Crystal record: LaYGeMoO8 (I-4)

This crystal was derived from La2GeMoO8 (I-4; itself a constructed crystal) by replacing 50% of the La by Y in an ordered pattern.

Structure relaxed by HSE06 in our DFT code. Relaxed separately: r2SCAN (our DFT code) and the machine-learned potential MACE-MPA-0.

Computing times, on virtual CPUs of a shared AMD EPYC server
Method | k-points | One run
HSE06 (our DFT code) | 6×6×6 | 1.7 min on 4 CPUs
r2SCAN (our DFT code) | 6×6×6 | 83 s on 1 CPU
r2SCAN+D3(BJ) (our DFT code) | 6×6×6 | 43 s on 1 CPU
LMBJ (VASP) | 6×6×6 | not given
LC-ωPBE (our DFT code) | 3×3×3 | 76 s on 1 CPU
HSE06+BSE (VASP) | 5×5×5 | not given
MACE-MPA-0 | n/a | under 1 s on 1 CPU
One run is the wall time to compute the 12-atom cell from scratch, at fixed geometry with those k-points, plus any analysis of its bands, orbitals and charges, which differs between methods. Semilocal runs correct the energies, forces and stresses of LC-ωPBE (our DFT code) for a coarse k-mesh, and a single run's time leaves them out. The time of a method with +BSE in its name includes its semilocal bands and screening, but not the run whose gap it borrows.

A machine-learned potential finds that this structure, once disturbed, distorts and gains at least 6 meV per atom.

The crystal is tetragonal (I-4). Its primitive cell in POSCAR format:
LaYGeMoO8
1.0
-5.1973 0 0
0 -5.1973 0
-2.5986 2.5986 5.6607
O Ge Mo Y La
8 1 1 1 1
Direct
0.9695 0.9201 0.3346
0.4145 0.9695 0.6654
0.6959 0.4145 0.3346
0.9201 0.6959 0.6654
0.5836 0.8223 0.1635
0.3413 0.5836 0.8365
0.2529 0.3413 0.1635
0.8223 0.2529 0.8365
0.5 0.5 0
0.75 0.75 0.5
0 0 0
0.25 0.25 0.5

La has 8 O at 2.47 to 2.49 Å; Y has 8 O at 2.39 to 2.40 Å; Ge has 4 O at 1.78 Å.

At 0 K, HSE06 finds no imaginary vibration at the zone centre, though PBEsol in our DFT code finds it unstable against strain.

Property | HSE06 | r2SCAN | MACE-MPA-0
Band gap (eV) | 4.02 | 2.80 | n/a
Formation energy (eV/atom) | −2.710 | −2.879 | n/a
Volume per atom (Å³) | 12.74 | 12.79 | 13.14
Harmonic-mean hole mass (m_e) | n/a | 2.50 | n/a

In HSE06 the gap is indirect. LC-ωPBE typically makes a semiconductor's gap 4.5 eV too wide. The hybrid LC-ωPBE in our DFT code disagrees on the band gap, giving 9.73 eV.